Relaxed structures from a DFT study of Mo(CO)2(NO) adsorbed on Mo(110)

They can include metastable forms and reference structures, such as a clean host or a free molecule. Learned potentials proposed many of the starting structures, and made any amorphous part.

A slab (C2Mo65NO3), relaxed in rev-vdW-DF2 with the first 32 atoms held:
71
Lattice="10.9074 0 0 -3.6358 10.2836 0 0 0 22.5" pbc="T T F"
Mo 0 0 6
Mo 2.727 0 6
Mo 5.454 0 6
Mo 8.181 0 6
Mo -0.909 2.571 6
Mo 1.818 2.571 6
Mo 4.545 2.571 6
Mo 7.272 2.571 6
Mo -1.818 5.142 6
Mo 0.909 5.142 6
Mo 3.636 5.142 6
Mo 6.363 5.142 6
Mo -2.727 7.713 6
Mo 0 7.713 6
Mo 2.727 7.713 6
Mo 5.454 7.713 6
Mo 0.909 1.285 8.226
Mo 3.636 1.285 8.226
Mo 6.363 1.285 8.226
Mo 9.089 1.285 8.226
Mo 0 3.856 8.226
Mo 2.727 3.856 8.226
Mo 5.454 3.856 8.226
Mo 8.181 3.856 8.226
Mo -0.909 6.427 8.226
Mo 1.818 6.427 8.226
Mo 4.545 6.427 8.226
Mo 7.272 6.427 8.226
Mo -1.818 8.998 8.226
Mo 0.909 8.998 8.226
Mo 3.636 8.998 8.226
Mo 6.363 8.998 8.226
Mo 2.747 0.037 10.431
Mo 4.565 2.604 10.434
Mo 6.342 5.113 10.429
Mo 8.145 7.682 10.431
Mo 5.459 0.004 10.466
Mo -0.877 2.544 10.498
Mo 1.839 2.585 10.465
Mo 7.283 2.563 10.451
Mo 3.633 5.147 10.462
Mo 9.069 5.143 10.457
Mo 0.902 5.153 10.479
Mo 0.01 7.7 10.462
Mo 2.71 7.719 10.471
Mo 5.441 7.689 10.453
Mo -3.603 10.262 10.496
Mo 4.576 10.261 10.484
Mo -1.738 8.961 12.51
Mo 3.717 1.271 12.598
Mo 6.413 1.292 12.579
Mo 5.436 3.849 12.574
Mo 8.172 3.819 12.581
Mo -0.097 3.937 12.629
Mo 4.562 6.431 12.579
Mo 7.221 6.393 12.603
Mo 1.737 6.5 12.608
Mo 3.63 8.992 12.603
Mo 9.042 1.322 12.664
Mo 2.741 3.772 12.652
Mo -0.907 6.365 12.738
Mo 0.99 8.998 12.742
Mo 6.346 8.967 12.787
Mo 0.978 1.329 12.864
O 1.257 3.113 13.873
N 10.265 0.468 14
C 2.508 0.1 14.079
C 7.986 7.894 14.054
O 3.84 0.052 14.378
O 8.467 6.648 14.352
Mo -2.877 9.735 14.827

A slab (C2Mo65NO3), relaxed in rev-vdW-DF2 with the first 32 atoms held:
71
Lattice="10.9074 0 0 -3.6358 10.2836 0 0 0 22.5" pbc="T T F"
Mo 0 0 6
Mo 2.727 0 6
Mo 5.454 0 6
Mo 8.181 0 6
Mo -0.909 2.571 6
Mo 1.818 2.571 6
Mo 4.545 2.571 6
Mo 7.272 2.571 6
Mo -1.818 5.142 6
Mo 0.909 5.142 6
Mo 3.636 5.142 6
Mo 6.363 5.142 6
Mo -2.727 7.713 6
Mo 0 7.713 6
Mo 2.727 7.713 6
Mo 5.454 7.713 6
Mo 0.909 1.285 8.226
Mo 3.636 1.285 8.226
Mo 6.363 1.285 8.226
Mo 9.089 1.285 8.226
Mo 0 3.856 8.226
Mo 2.727 3.856 8.226
Mo 5.454 3.856 8.226
Mo 8.181 3.856 8.226
Mo -0.909 6.427 8.226
Mo 1.818 6.427 8.226
Mo 4.545 6.427 8.226
Mo 7.272 6.427 8.226
Mo -1.818 8.998 8.226
Mo 0.909 8.998 8.226
Mo 3.636 8.998 8.226
Mo 6.363 8.998 8.226
Mo 8.211 0.029 10.419
Mo 4.556 2.592 10.446
Mo 0.896 5.115 10.434
Mo -0.027 7.681 10.45
Mo 8.166 7.703 10.443
Mo -0.897 2.572 10.453
Mo 1.834 2.561 10.474
Mo 7.27 2.624 10.451
Mo 9.084 5.138 10.475
Mo 3.634 5.154 10.509
Mo 6.345 5.188 10.458
Mo 2.728 7.692 10.475
Mo 5.448 7.724 10.478
Mo -3.604 10.262 10.478
Mo -0.9 10.262 10.47
Mo 1.827 10.276 10.463
Mo 0.859 1.325 12.611
Mo 6.409 1.268 12.607
Mo 9.098 1.278 12.588
Mo 0.019 3.844 12.602
Mo 2.677 3.841 12.622
Mo 8.166 3.834 12.576
Mo -0.909 6.42 12.565
Mo 7.196 6.416 12.594
Mo 0.954 8.918 12.589
Mo 3.765 9.05 12.638
Mo 6.394 8.999 12.619
Mo 3.601 1.272 12.688
Mo 1.774 6.377 12.693
Mo 4.517 6.394 12.725
Mo 5.403 3.773 12.758
Mo -1.786 8.997 12.761
N 2.49 8.418 14.054
C 5.174 2.379 14.242
C -0.289 10.024 14.162
O 2.827 7.041 14.367
Mo 5.35 0.022 14.62
O -1.292 9.43 14.758
O 5.113 1.914 15.437

A slab (C2Mo65NO3), relaxed in rev-vdW-DF2 with the first 32 atoms held:
71
Lattice="10.9074 0 0 -3.6358 10.2836 0 0 0 22.5" pbc="T T F"
Mo 0 0 6
Mo 2.727 0 6
Mo 5.454 0 6
Mo 8.181 0 6
Mo -0.909 2.571 6
Mo 1.818 2.571 6
Mo 4.545 2.571 6
Mo 7.272 2.571 6
Mo -1.818 5.142 6
Mo 0.909 5.142 6
Mo 3.636 5.142 6
Mo 6.363 5.142 6
Mo -2.727 7.713 6
Mo 0 7.713 6
Mo 2.727 7.713 6
Mo 5.454 7.713 6
Mo 0.909 1.285 8.226
Mo 3.636 1.285 8.226
Mo 6.363 1.285 8.226
Mo 9.089 1.285 8.226
Mo 0 3.856 8.226
Mo 2.727 3.856 8.226
Mo 5.454 3.856 8.226
Mo 8.181 3.856 8.226
Mo -0.909 6.427 8.226
Mo 1.818 6.427 8.226
Mo 4.545 6.427 8.226
Mo 7.272 6.427 8.226
Mo -1.818 8.998 8.226
Mo 0.909 8.998 8.226
Mo 3.636 8.998 8.226
Mo 6.363 8.998 8.226
Mo 0.038 0.021 10.447
Mo 8.214 0.036 10.437
Mo 1.803 2.53 10.429
Mo 0.866 5.101 10.417
Mo 3.599 5.1 10.412
Mo 5.488 7.763 10.426
Mo 5.484 0.002 10.461
Mo 4.537 2.573 10.485
Mo 7.248 2.603 10.477
Mo 9.983 2.575 10.458
Mo 9.046 5.14 10.458
Mo 6.344 5.156 10.496
Mo -2.712 7.716 10.517
Mo 0.006 7.683 10.48
Mo 2.735 7.71 10.478
Mo -0.875 10.259 10.494
Mo 0.927 1.273 12.583
Mo 3.652 1.258 12.585
Mo 6.348 1.329 12.619
Mo 9.104 1.287 12.574
Mo -0.021 3.843 12.558
Mo 2.693 3.816 12.638
Mo 8.111 3.942 12.623
Mo 1.727 6.252 12.634
Mo 4.549 6.461 12.564
Mo -1.788 9.049 12.641
Mo 5.455 3.822 12.734
Mo -0.9 6.445 12.725
Mo 7.31 6.45 12.725
Mo 1.067 8.998 12.697
Mo 6.403 9.05 12.674
Mo 3.693 9.129 12.656
C 3.35 5.471 13.992
N 4.947 7.896 13.985
C 0.818 7.503 14.233
O 6.388 7.824 14.339
O 3.772 4.272 14.432
O -0.483 7.824 14.362
Mo 2.883 7.469 14.516

A slab (C2Mo65NO3), relaxed in rev-vdW-DF2 with the first 32 atoms held:
71
Lattice="10.9074 0 0 -3.6358 10.2836 0 0 0 22.5" pbc="T T F"
Mo 0 0 6
Mo 2.727 0 6
Mo 5.454 0 6
Mo 8.181 0 6
Mo -0.909 2.571 6
Mo 1.818 2.571 6
Mo 4.545 2.571 6
Mo 7.272 2.571 6
Mo -1.818 5.142 6
Mo 0.909 5.142 6
Mo 3.636 5.142 6
Mo 6.363 5.142 6
Mo -2.727 7.713 6
Mo 0 7.713 6
Mo 2.727 7.713 6
Mo 5.454 7.713 6
Mo 0.909 1.285 8.226
Mo 3.636 1.285 8.226
Mo 6.363 1.285 8.226
Mo 9.089 1.285 8.226
Mo 0 3.856 8.226
Mo 2.727 3.856 8.226
Mo 5.454 3.856 8.226
Mo 8.181 3.856 8.226
Mo -0.909 6.427 8.226
Mo 1.818 6.427 8.226
Mo 4.545 6.427 8.226
Mo 7.272 6.427 8.226
Mo -1.818 8.998 8.226
Mo 0.909 8.998 8.226
Mo 3.636 8.998 8.226
Mo 6.363 8.998 8.226
Mo 4.565 2.613 10.444
Mo 9.086 5.135 10.433
Mo 3.663 5.155 10.422
Mo 6.384 5.17 10.428
Mo 7.257 10.264 10.443
Mo 5.449 0.002 10.465
Mo 8.152 0.009 10.473
Mo 1.84 2.55 10.486
Mo -0.895 2.555 10.478
Mo 7.263 2.577 10.476
Mo 0.932 5.131 10.494
Mo -0.009 7.712 10.503
Mo 2.708 7.733 10.486
Mo 5.444 7.728 10.462
Mo 8.173 7.677 10.45
Mo -0.936 10.248 10.452
Mo 3.682 1.246 12.529
Mo 9.055 1.29 12.603
Mo -0.092 3.886 12.631
Mo 5.473 3.927 12.613
Mo 8.214 3.89 12.577
Mo 1.929 6.369 12.617
Mo 4.546 6.409 12.577
Mo 7.301 6.426 12.573
Mo -1.927 9.015 12.628
Mo 6.368 9.027 12.586
Mo 3.564 9.055 12.612
Mo 6.406 1.289 12.727
Mo -0.905 6.422 12.675
Mo 0.857 1.266 12.784
Mo 2.773 3.891 12.775
Mo 0.889 8.943 12.817
O 0.541 7.185 13.845
N 1.156 3.09 13.958
C 2.426 0.263 14.088
C 4.276 2.723 14.086
O 5.615 2.662 14.35
O -0.737 9.311 14.383
Mo 2.53 2.104 14.841

A slab (C2Mo65NO3), relaxed in rev-vdW-DF2 with the first 32 atoms held:
71
Lattice="10.9074 0 0 -3.6358 10.2836 0 0 0 22.5" pbc="T T F"
Mo 0 0 6
Mo 2.727 0 6
Mo 5.454 0 6
Mo 8.181 0 6
Mo -0.909 2.571 6
Mo 1.818 2.571 6
Mo 4.545 2.571 6
Mo 7.272 2.571 6
Mo -1.818 5.142 6
Mo 0.909 5.142 6
Mo 3.636 5.142 6
Mo 6.363 5.142 6
Mo -2.727 7.713 6
Mo 0 7.713 6
Mo 2.727 7.713 6
Mo 5.454 7.713 6
Mo 0.909 1.285 8.226
Mo 3.636 1.285 8.226
Mo 6.363 1.285 8.226
Mo 9.089 1.285 8.226
Mo 0 3.856 8.226
Mo 2.727 3.856 8.226
Mo 5.454 3.856 8.226
Mo 8.181 3.856 8.226
Mo -0.909 6.427 8.226
Mo 1.818 6.427 8.226
Mo 4.545 6.427 8.226
Mo 7.272 6.427 8.226
Mo -1.818 8.998 8.226
Mo 0.909 8.998 8.226
Mo 3.636 8.998 8.226
Mo 6.363 8.998 8.226
Mo 7.241 2.511 10.432
Mo -1.799 5.163 10.448
Mo 0.936 5.188 10.415
Mo 3.658 5.159 10.438
Mo 0.018 7.749 10.431
Mo 1.783 10.279 10.45
Mo 4.503 10.257 10.446
Mo 7.257 10.275 10.447
Mo 2.706 0.026 10.485
Mo 1.808 2.604 10.477
Mo 4.531 2.563 10.499
Mo 9.983 2.575 10.478
Mo 6.393 5.121 10.501
Mo -2.711 7.7 10.486
Mo 2.739 7.717 10.462
Mo 5.48 7.684 10.467
Mo 9.118 1.137 12.626
Mo 5.383 3.893 12.588
Mo 0.065 4.037 12.644
Mo 1.83 6.448 12.566
Mo 4.588 6.393 12.61
Mo 6.41 8.946 12.614
Mo -1.826 9.038 12.582
Mo 0.883 9.027 12.582
Mo 3.642 8.987 12.552
Mo 0.818 1.276 12.673
Mo 3.663 1.264 12.673
Mo 8.093 3.717 12.676
Mo 2.68 3.879 12.691
Mo 7.271 6.444 12.736
Mo -0.855 6.473 12.656
Mo 6.292 1.293 12.815
C -1.584 4.779 13.969
N 7.941 2.104 14.09
C 1.049 2.798 14.225
O 2.353 2.473 14.331
O -1.986 6.01 14.389
Mo 9.907 2.764 14.517
O 6.805 1.54 14.723
